Relaxed crystal structures

CuBr (Fm-3m), relaxed in r2SCAN+D4:
{"group": "Fm-3m", "cell": {"a": 5.323}, "sites": [["Cu", "4a", 0, 0, 0], ["Br", "4b", 0.5, 0.5, 0.5]]}

CuBr (P6222), relaxed in r2SCAN+D4:
{"group": "P6_222", "cell": {"a": 3.923, "c": 9.124}, "sites": [["Cu", "3c", 0.5, 0, 0], ["Br", "3d", 0.5, 0, 0.5]]}

CuBr (Pa-3), relaxed in r2SCAN+D4:
{"group": "Pa-3", "cell": {"a": 6.832}, "sites": [["Cu", "8c", 0.6157, 0.6157, 0.6157], ["Br", "8c", 0.1589, 0.1589, 0.1589]]}

CuBr (R3m), relaxed in r2SCAN+D4:
{"group": "R3m", "cell": {"a": 10.528, "c": 3.687}, "sites": [["Cu", "9b", 0.9186, 0.0814, 0.475], ["Br", "9b", 0.1159, 0.8841, -0.0139]]}

CuBr (R3m), relaxed in PBE+D3:
{"group": "R3m", "cell": {"a": 10.474, "c": 3.69}, "sites": [["Cu", "9b", 0.9177, 0.0823, 0.475], ["Br", "9b", 0.1162, 0.8838, -0.0187]]}

CuBr (I4/m), relaxed in r2SCAN+D4:
{"group": "I4/m", "cell": {"a": 9.208, "c": 3.82}, "sites": [["Cu", "8h", 0.1773, 0.0835, 0], ["Br", "8h", 0.08, 0.2618, 0.5]]}

CuBr (P63/mmc), relaxed in r2SCAN+D4:
{"group": "P6_3/mmc", "cell": {"a": 4.101, "c": 5.921}, "sites": [["Cu", "2b", 0, 0, 0.25], ["Br", "2c", "1/3", "2/3", 0.25]]}

CuBr (P63/mmc), relaxed in r2SCAN+D4:
{"group": "P6_3/mmc", "cell": {"a": 3.92, "c": 5.703}, "sites": [["Cu", "2a", 0, 0, 0], ["Br", "2c", "1/3", "2/3", 0.25]]}

CuBr (P-43m), relaxed in r2SCAN+D4:
{"group": "P-43m", "cell": {"a": 5.458}, "sites": [["Cu", "4e", 0.8317, 0.8317, 0.8317], ["Br", "4e", 0.2673, 0.2673, 0.2673]]}

CuBr (P42/m), relaxed in PBE+D3:
{"group": "P4_2/m", "cell": {"a": 6.882, "c": 3.79}, "sites": [["Cu", "4j", 0.0964, 0.1655, 0], ["Br", "4j", 0.7808, 0.3167, 0]]}

CuBr (Cmcm), relaxed in r2SCAN+D4:
{"group": "Cmcm", "cell": {"a": 6.117, "b": 6.57, "c": 4.229}, "sites": [["Cu", "4c", 0, 0.5961, 0.25], ["Br", "4c", 0, 0.2199, 0.25]]}

CuBr (P-43n), relaxed in r2SCAN+D4:
{"group": "P-43n", "cell": {"a": 6.896}, "sites": [["Cu", "8e", 0.2062, 0.2062, 0.2062], ["Br", "2a", 0, 0, 0], ["Br", "6d", 0.25, 0, 0.5]]}

CuBr (Pm-3m), relaxed in r2SCAN+D4:
{"group": "Pm-3m", "cell": {"a": 3.349}, "sites": [["Cu", "1a", 0, 0, 0], ["Br", "1b", 0.5, 0.5, 0.5]]}
